Relaxed surfaces of WAlGe (Fdd2)

Miller indices refer to the conventional cell with roughly a = 4.8 Å, b = 8.8 Å, c = 8.3 Å. A slab's termination, or an adsorbate's site, needn't be the most stable one. Unless it was free, the lattice is the bulk crystal's, which may come from another functional.

A (010) slab (8 Al, 8 Ge and 8 W atoms), relaxed in r2SCAN:
24
Lattice="4.84 0 0 -2.4328 4.1841 0 0 0 30.2034" pbc="T T F"
Ge 2.613 1.436 7.063
Al 0.306 2.819 7.223
W 0.368 0.049 7.6
W 2.257 0.014 9.479
Ge -0.144 1.497 9.584
Al 2.283 2.713 9.56
Al 3.569 0.644 11.765
W 1.136 2.053 11.821
Ge -1.332 3.499 11.769
Al 1.171 0.643 14.007
W 3.548 2.065 13.988
Ge 1.096 3.491 13.995
Ge 2.312 1.399 16.209
Al -0.045 2.735 16.197
W 2.332 4.157 16.216
Ge -0.115 1.406 18.435
Al 2.353 2.736 18.439
W -0.081 4.145 18.383
Al 3.499 0.621 20.643
Ge -1.361 3.589 20.619
W 1.041 2.106 20.724
W -0.848 2.141 22.603
Al 1.522 0.727 22.98
Ge 1.396 3.528 23.141

A (111) slab (8 Al, 8 Ge and 8 W atoms), relaxed in r2SCAN with the first 8 atoms held:
24
Lattice="4.84 0 0 -1.2036 4.8884 0 0 0 28.9209" pbc="T T F"
W 3.61 1.307 12.431
Al 2.368 3.593 12.764
Al 1.152 0.702 13.709
Ge 0.014 3.014 13.988
Ge 3.638 0.122 14.933
W 2.394 2.408 15.267
W -0.026 4.405 16.212
Al -0.065 1.803 16.545
Ge 3.403 3.753 7.303
W 3.765 1.275 7.853
W 1.09 2.986 8.655
Al 1.254 0.452 8.819
Al 3.52 2.554 9.984
Ge 2.453 4.852 10.168
Ge 1.198 1.902 11.11
W -0.016 4.212 11.499
Al 2.364 3.776 17.503
Ge 2.412 1.195 17.788
Ge 0.032 3.24 18.769
W -0.059 0.615 19.034
W 2.438 2.614 19.958
Al 2.321 0.05 20.522
Al 0.092 2.025 21.261
Ge 3.458 4.295 21.663

A (113) slab (10 Al, 10 Ge and 10 W atoms), relaxed in r2SCAN with the first 12 atoms held:
30
Lattice="5.0344 0 0 -1.5631 7.6143 0 0 0 24.7274" pbc="T T F"
Ge 1.36 2.448 10.288
W -1.36 7.547 10.322
Al 2.517 5.03 10.355
Ge 3.877 3.603 12.038
W 2.72 1.088 12.073
Al 0 6.186 12.106
Ge 2.517 6.527 12.622
Al 0.203 1.495 12.689
W 1.36 4.011 12.656
Ge 1.563 0.068 14.372
Al 2.72 2.651 14.44
W 3.877 5.167 14.407
Ge 0.07 3.015 7.395
Al 1.27 5.725 7.498
Al 1.622 0.924 7.757
W 4.128 0.535 7.878
Ge 3.746 5.861 7.851
W 2.598 3.463 8.102
W 0.026 4.619 9.755
Ge 1.125 7.142 9.79
Al 3.882 2.167 9.888
Ge 0.177 2.963 14.843
W 4.063 0.468 14.94
Al 1.4 5.59 15.011
W 1.434 1.639 16.571
W -0.002 4.548 16.9
Al -1.382 6.782 16.926
Ge 2.515 4.037 16.993
Al 3.987 1.906 17.339
Ge 1.091 7.072 17.336

A (110) slab (10 Al, 10 Ge and 10 W atoms), relaxed in r2SCAN:
30
Lattice="5.0344 0 0 0 8.3905 0 0 0 23.2125" pbc="T T F"
Ge 4.94 5.867 7.112
Al 2.706 0.717 7.179
Ge 2.486 3.679 7.246
Al 4.823 2.69 7.264
W 2.437 6.378 7.47
W 0.212 0.085 7.649
W 1.297 2.014 9.328
Al 1.325 4.893 9.345
Ge 3.812 1.341 9.511
W 3.884 4.112 9.507
Al 3.947 6.976 9.478
Ge 1.442 7.542 9.608
W 2.72 0.023 11.606
Al 0.203 0.718 11.606
Al 2.72 2.767 11.606
Ge 0.203 3.469 11.606
Ge 2.72 5.454 11.606
W 0.203 6.189 11.606
Ge 3.998 7.542 13.604
Ge 1.628 1.341 13.701
W 1.557 4.112 13.706
Al 1.493 6.976 13.735
W 4.144 2.014 13.884
Al 4.115 4.893 13.867
W 0.194 0.085 15.563
W 3.004 6.378 15.742
Al 0.618 2.69 15.949
Al 2.735 0.717 16.033
Ge 2.954 3.679 15.966
Ge 0.5 5.867 16.101
